Relaxed structures from a DFT study of CH3CCH adsorbed on Al-terminated Al3Ta(110)

They can include metastable forms and reference structures, such as a clean host or a free molecule. Learned potentials proposed many of the starting structures, and made any amorphous part.

A slab (Al66C3H4Ta18), relaxed in rev-vdW-DF2 with the first 48 atoms held:
91
Lattice="10.8783 0 0 -2.7196 12.8247 0 0 0 25" pbc="T T F"
Al 1.36 2.138 6
Al 4.079 2.138 6
Al 6.799 2.138 6
Al 9.518 2.138 6
Al -1.36 6.412 6
Al 1.36 6.412 6
Al 4.079 6.412 6
Al 6.799 6.412 6
Al -1.36 10.687 6
Al 1.36 10.687 6
Al 4.079 10.687 6
Al 6.799 10.687 6
Al 0 0 7.36
Ta 2.72 0 7.36
Al 5.439 0 7.36
Ta 8.159 0 7.36
Ta 0 4.275 7.36
Al 2.72 4.275 7.36
Ta 5.439 4.275 7.36
Al 8.159 4.275 7.36
Al 0 8.55 7.36
Ta 2.72 8.55 7.36
Al 5.439 8.55 7.36
Ta 8.159 8.55 7.36
Al 1.36 2.138 8.72
Al 4.079 2.138 8.72
Al 6.799 2.138 8.72
Al 9.518 2.138 8.72
Al -1.36 6.412 8.72
Al 1.36 6.412 8.72
Al 4.079 6.412 8.72
Al 6.799 6.412 8.72
Al -1.36 10.687 8.72
Al 1.36 10.687 8.72
Al 4.079 10.687 8.72
Al 6.799 10.687 8.72
Ta 0 0 10.079
Al 2.72 0 10.079
Ta 5.439 0 10.079
Al 8.159 0 10.079
Al 0 4.275 10.079
Ta 2.72 4.275 10.079
Al 5.439 4.275 10.079
Ta 8.159 4.275 10.079
Ta 0 8.55 10.079
Al 2.72 8.55 10.079
Ta 5.439 8.55 10.079
Al 8.159 8.55 10.079
Al 1.364 2.139 11.412
Al 4.083 2.134 11.415
Al 6.8 2.13 11.411
Al 9.516 2.135 11.4
Al 1.354 6.405 11.405
Al 4.073 6.402 11.405
Al 6.799 6.407 11.409
Al 9.516 6.41 11.407
Al -1.363 10.684 11.41
Al 1.368 10.682 11.411
Al 6.794 10.701 11.431
Al 4.091 10.693 11.477
Ta 2.735 0.006 12.779
Ta 0.001 4.283 12.779
Ta 5.443 4.279 12.798
Ta 2.691 8.517 12.759
Ta 8.15 8.546 12.777
Ta 8.195 0.013 12.875
Al 5.413 8.517 12.92
Al 0.04 0.02 12.978
Al 2.72 4.27 13.003
Al 8.161 4.295 12.994
Al -0.017 8.542 12.993
Al 2.735 12.779 13.044
Al 4.084 2.135 14.05
Al 6.806 2.158 14.047
Al 9.552 2.194 14.019
Al 1.35 6.411 14.039
Al 9.509 6.417 14.044
Al -1.35 10.685 14.049
Al 1.314 10.66 14.047
Al 1.377 2.143 14.055
Al 4.062 6.412 14.05
Al 6.798 6.415 14.056
Al 6.842 10.592 14.076
Al 3.945 10.522 14.171
C 5.827 12.167 15.056
C 5.281 10.984 15.573
H 6.443 12.762 15.762
C 5.429 10.54 17.003
H 5.565 9.449 17.082
H 6.281 11.036 17.501
H 4.515 10.784 17.572

A slab (Al66C3H4Ta18), relaxed in rev-vdW-DF2 with the first 48 atoms held:
91
Lattice="10.8783 0 0 -2.7196 12.8247 0 0 0 25" pbc="T T F"
Al 1.36 2.138 6
Al 4.079 2.138 6
Al 6.799 2.138 6
Al 9.518 2.138 6
Al -1.36 6.412 6
Al 1.36 6.412 6
Al 4.079 6.412 6
Al 6.799 6.412 6
Al -1.36 10.687 6
Al 1.36 10.687 6
Al 4.079 10.687 6
Al 6.799 10.687 6
Al 0 0 7.36
Ta 2.72 0 7.36
Al 5.439 0 7.36
Ta 8.159 0 7.36
Ta 0 4.275 7.36
Al 2.72 4.275 7.36
Ta 5.439 4.275 7.36
Al 8.159 4.275 7.36
Al 0 8.55 7.36
Ta 2.72 8.55 7.36
Al 5.439 8.55 7.36
Ta 8.159 8.55 7.36
Al 1.36 2.138 8.72
Al 4.079 2.138 8.72
Al 6.799 2.138 8.72
Al 9.518 2.138 8.72
Al -1.36 6.412 8.72
Al 1.36 6.412 8.72
Al 4.079 6.412 8.72
Al 6.799 6.412 8.72
Al -1.36 10.687 8.72
Al 1.36 10.687 8.72
Al 4.079 10.687 8.72
Al 6.799 10.687 8.72
Ta 0 0 10.079
Al 2.72 0 10.079
Ta 5.439 0 10.079
Al 8.159 0 10.079
Al 0 4.275 10.079
Ta 2.72 4.275 10.079
Al 5.439 4.275 10.079
Ta 8.159 4.275 10.079
Ta 0 8.55 10.079
Al 2.72 8.55 10.079
Ta 5.439 8.55 10.079
Al 8.159 8.55 10.079
Al 1.367 2.128 11.414
Al 4.075 2.129 11.408
Al 6.798 2.137 11.409
Al 9.52 2.137 11.411
Al 1.361 6.41 11.41
Al 4.083 6.404 11.408
Al 6.797 6.403 11.409
Al 9.518 6.408 11.41
Al 4.075 10.682 11.393
Al 6.8 10.68 11.391
Al -1.358 10.705 11.455
Al 1.356 10.703 11.463
Ta 8.157 0.008 12.778
Ta 0.003 4.274 12.791
Ta 5.438 4.268 12.782
Ta 2.738 8.537 12.773
Ta 8.146 8.539 12.773
Ta -0.002 12.819 12.899
Al 8.138 12.823 12.944
Al 2.721 4.287 12.992
Al 8.159 4.277 13.003
Al 5.444 8.53 12.988
Al 0.002 8.57 12.983
Al 2.733 12.82 12.968
Al 6.802 2.144 14.049
Al 1.352 2.156 14.05
Al 4.092 2.162 14.037
Al 4.084 6.409 14.045
Al 6.803 6.411 14.046
Al 4.142 10.666 14.016
Al 6.748 10.672 14.017
Al 9.513 2.142 14.051
Al -1.359 6.414 14.051
Al 1.36 6.415 14.05
Al -1.512 10.572 14.129
Al 1.523 10.552 14.159
C -0.657 11.91 15.258
C 0.726 11.853 15.392
H -1.222 12.611 15.903
H 5.199 0.08 16.181
C 1.443 12.645 16.453
H 3.619 0.745 16.723
H 1.502 12.023 17.365

A slab (Al66C3H4Ta18), relaxed in rev-vdW-DF2 with the first 48 atoms held:
91
Lattice="10.8783 0 0 -2.7196 12.8247 0 0 0 25" pbc="T T F"
Al 1.36 2.138 6
Al 4.079 2.138 6
Al 6.799 2.138 6
Al 9.518 2.138 6
Al -1.36 6.412 6
Al 1.36 6.412 6
Al 4.079 6.412 6
Al 6.799 6.412 6
Al -1.36 10.687 6
Al 1.36 10.687 6
Al 4.079 10.687 6
Al 6.799 10.687 6
Al 0 0 7.36
Ta 2.72 0 7.36
Al 5.439 0 7.36
Ta 8.159 0 7.36
Ta 0 4.275 7.36
Al 2.72 4.275 7.36
Ta 5.439 4.275 7.36
Al 8.159 4.275 7.36
Al 0 8.55 7.36
Ta 2.72 8.55 7.36
Al 5.439 8.55 7.36
Ta 8.159 8.55 7.36
Al 1.36 2.138 8.72
Al 4.079 2.138 8.72
Al 6.799 2.138 8.72
Al 9.518 2.138 8.72
Al -1.36 6.412 8.72
Al 1.36 6.412 8.72
Al 4.079 6.412 8.72
Al 6.799 6.412 8.72
Al -1.36 10.687 8.72
Al 1.36 10.687 8.72
Al 4.079 10.687 8.72
Al 6.799 10.687 8.72
Ta 0 0 10.079
Al 2.72 0 10.079
Ta 5.439 0 10.079
Al 8.159 0 10.079
Al 0 4.275 10.079
Ta 2.72 4.275 10.079
Al 5.439 4.275 10.079
Ta 8.159 4.275 10.079
Ta 0 8.55 10.079
Al 2.72 8.55 10.079
Ta 5.439 8.55 10.079
Al 8.159 8.55 10.079
Al 1.355 2.133 11.412
Al 4.075 2.14 11.412
Al 6.8 2.134 11.39
Al 9.517 2.126 11.413
Al -1.352 6.407 11.404
Al 1.36 6.405 11.408
Al 4.075 6.407 11.403
Al 6.806 6.407 11.402
Al -1.37 10.684 11.412
Al 1.363 10.684 11.413
Al 4.087 10.701 11.446
Al 6.788 10.697 11.473
Ta 2.709 0.009 12.78
Ta -0.002 4.269 12.785
Ta 5.435 4.3 12.788
Ta 2.724 8.542 12.774
Ta 8.185 8.519 12.756
Ta 8.119 0.021 12.917
Al 5.462 8.503 12.899
Al 5.402 0.018 12.991
Al 2.713 4.277 13
Al 8.162 4.302 12.984
Al 0.015 8.541 12.996
Al 8.145 12.777 13.048
Al 1.356 2.137 14.048
Al 4.059 2.156 14.048
Al 6.76 2.212 13.998
Al 9.516 2.166 14.042
Al -1.344 6.41 14.042
Al 1.367 6.414 14.045
Al 6.816 6.418 14.05
Al -1.309 10.661 14.048
Al 4.07 6.418 14.052
Al 6.937 10.516 14.149
Al 4.037 10.576 14.101
Al 1.35 10.681 14.052
C 5.089 12.195 15.14
C 5.563 10.916 15.505
H 6.26 0.701 15.958
C 7.187 0.176 16.263
H 5.459 10.563 16.546
H 7.899 0.955 16.588
H 4.232 12.375 17.141

A slab (Al66C3H4Ta18), relaxed in rev-vdW-DF2 with the first 48 atoms held:
91
Lattice="10.8783 0 0 -2.7196 12.8247 0 0 0 25" pbc="T T F"
Al 1.36 2.138 6
Al 4.079 2.138 6
Al 6.799 2.138 6
Al 9.518 2.138 6
Al -1.36 6.412 6
Al 1.36 6.412 6
Al 4.079 6.412 6
Al 6.799 6.412 6
Al -1.36 10.687 6
Al 1.36 10.687 6
Al 4.079 10.687 6
Al 6.799 10.687 6
Al 0 0 7.36
Ta 2.72 0 7.36
Al 5.439 0 7.36
Ta 8.159 0 7.36
Ta 0 4.275 7.36
Al 2.72 4.275 7.36
Ta 5.439 4.275 7.36
Al 8.159 4.275 7.36
Al 0 8.55 7.36
Ta 2.72 8.55 7.36
Al 5.439 8.55 7.36
Ta 8.159 8.55 7.36
Al 1.36 2.138 8.72
Al 4.079 2.138 8.72
Al 6.799 2.138 8.72
Al 9.518 2.138 8.72
Al -1.36 6.412 8.72
Al 1.36 6.412 8.72
Al 4.079 6.412 8.72
Al 6.799 6.412 8.72
Al -1.36 10.687 8.72
Al 1.36 10.687 8.72
Al 4.079 10.687 8.72
Al 6.799 10.687 8.72
Ta 0 0 10.079
Al 2.72 0 10.079
Ta 5.439 0 10.079
Al 8.159 0 10.079
Al 0 4.275 10.079
Ta 2.72 4.275 10.079
Al 5.439 4.275 10.079
Ta 8.159 4.275 10.079
Ta 0 8.55 10.079
Al 2.72 8.55 10.079
Ta 5.439 8.55 10.079
Al 8.159 8.55 10.079
Al 1.362 2.13 11.417
Al 4.079 2.137 11.413
Al 6.794 2.134 11.4
Al 9.51 2.143 11.417
Al 1.355 6.401 11.4
Al 4.075 6.412 11.42
Al 6.805 6.414 11.404
Al -1.367 10.695 11.407
Al 1.362 10.697 11.409
Al 4.069 10.688 11.413
Al 6.784 10.694 11.407
Al -1.339 6.428 11.456
Ta 8.157 0.009 12.786
Ta 5.451 4.271 12.792
Ta 2.686 8.549 12.78
Ta 8.12 8.561 12.783
Ta 0.001 12.813 12.784
Ta 0.026 4.237 12.861
Al -0.008 8.626 12.89
Al 2.745 4.249 12.992
Al 8.138 4.343 12.954
Al 5.387 8.584 12.995
Al 2.716 12.823 13.009
Al 8.167 12.772 12.961
Al 9.561 2.027 14.046
Al 6.799 2.144 14.034
Al 1.33 6.44 14.001
Al 6.663 6.469 14.032
Al 1.385 2.092 14.058
Al 4.088 2.123 14.062
Al 4.022 6.411 14.07
Al -1.379 10.69 14.071
Al 1.35 10.689 14.066
Al 4.059 10.695 14.058
Al 6.772 10.69 14.057
Al 9.375 6.783 14.249
C 9.428 4.778 14.585
C -0.146 5.352 14.942
H 8.916 4.248 15.405
C 0.377 4.981 16.328
H 0.293 3.888 16.474
H 1.435 5.253 16.477
H -0.208 5.482 17.118

A slab (Al66C3H4Ta18), relaxed in rev-vdW-DF2 with the first 48 atoms held:
91
Lattice="10.8783 0 0 -2.7196 12.8247 0 0 0 25" pbc="T T F"
Al 1.36 2.138 6
Al 4.079 2.138 6
Al 6.799 2.138 6
Al 9.518 2.138 6
Al -1.36 6.412 6
Al 1.36 6.412 6
Al 4.079 6.412 6
Al 6.799 6.412 6
Al -1.36 10.687 6
Al 1.36 10.687 6
Al 4.079 10.687 6
Al 6.799 10.687 6
Al 0 0 7.36
Ta 2.72 0 7.36
Al 5.439 0 7.36
Ta 8.159 0 7.36
Ta 0 4.275 7.36
Al 2.72 4.275 7.36
Ta 5.439 4.275 7.36
Al 8.159 4.275 7.36
Al 0 8.55 7.36
Ta 2.72 8.55 7.36
Al 5.439 8.55 7.36
Ta 8.159 8.55 7.36
Al 1.36 2.138 8.72
Al 4.079 2.138 8.72
Al 6.799 2.138 8.72
Al 9.518 2.138 8.72
Al -1.36 6.412 8.72
Al 1.36 6.412 8.72
Al 4.079 6.412 8.72
Al 6.799 6.412 8.72
Al -1.36 10.687 8.72
Al 1.36 10.687 8.72
Al 4.079 10.687 8.72
Al 6.799 10.687 8.72
Ta 0 0 10.079
Al 2.72 0 10.079
Ta 5.439 0 10.079
Al 8.159 0 10.079
Al 0 4.275 10.079
Ta 2.72 4.275 10.079
Al 5.439 4.275 10.079
Ta 8.159 4.275 10.079
Ta 0 8.55 10.079
Al 2.72 8.55 10.079
Ta 5.439 8.55 10.079
Al 8.159 8.55 10.079
Al 1.361 2.138 11.409
Al 4.086 2.147 11.414
Al 6.794 2.145 11.407
Al 9.518 2.138 11.41
Al 1.361 6.419 11.392
Al 9.515 6.418 11.392
Al -1.355 10.698 11.409
Al 1.359 10.695 11.408
Al 4.08 10.689 11.411
Al 6.801 10.691 11.409
Al 4.081 6.394 11.455
Al 6.794 6.397 11.462
Ta 2.723 0.009 12.785
Ta 8.158 -0.001 12.787
Ta -0.005 4.267 12.777
Ta 2.709 8.56 12.773
Ta 8.18 8.562 12.773
Al 2.698 4.277 12.946
Ta 5.439 4.28 12.897
Al 8.172 4.278 12.964
Al 5.442 8.529 12.983
Al 0.006 8.57 12.988
Al -2.717 12.823 13.003
Al 2.721 12.812 12.992
Al 4.069 2.12 14.049
Al 6.809 2.111 14.036
Al 9.524 2.129 14.048
Al -1.295 6.434 14.015
Al 1.311 6.426 14.018
Al -1.356 10.69 14.045
Al 1.363 10.689 14.047
Al 6.804 10.684 14.049
Al 1.357 2.134 14.051
Al 3.929 6.523 14.131
Al 4.084 10.686 14.051
Al 6.965 6.55 14.156
C 4.792 5.184 15.256
C 6.175 5.246 15.389
H 4.229 4.482 15.902
H 7.933 4.198 16.173
C 6.898 4.459 16.449
H 6.354 3.536 16.727
H 6.961 5.087 17.356
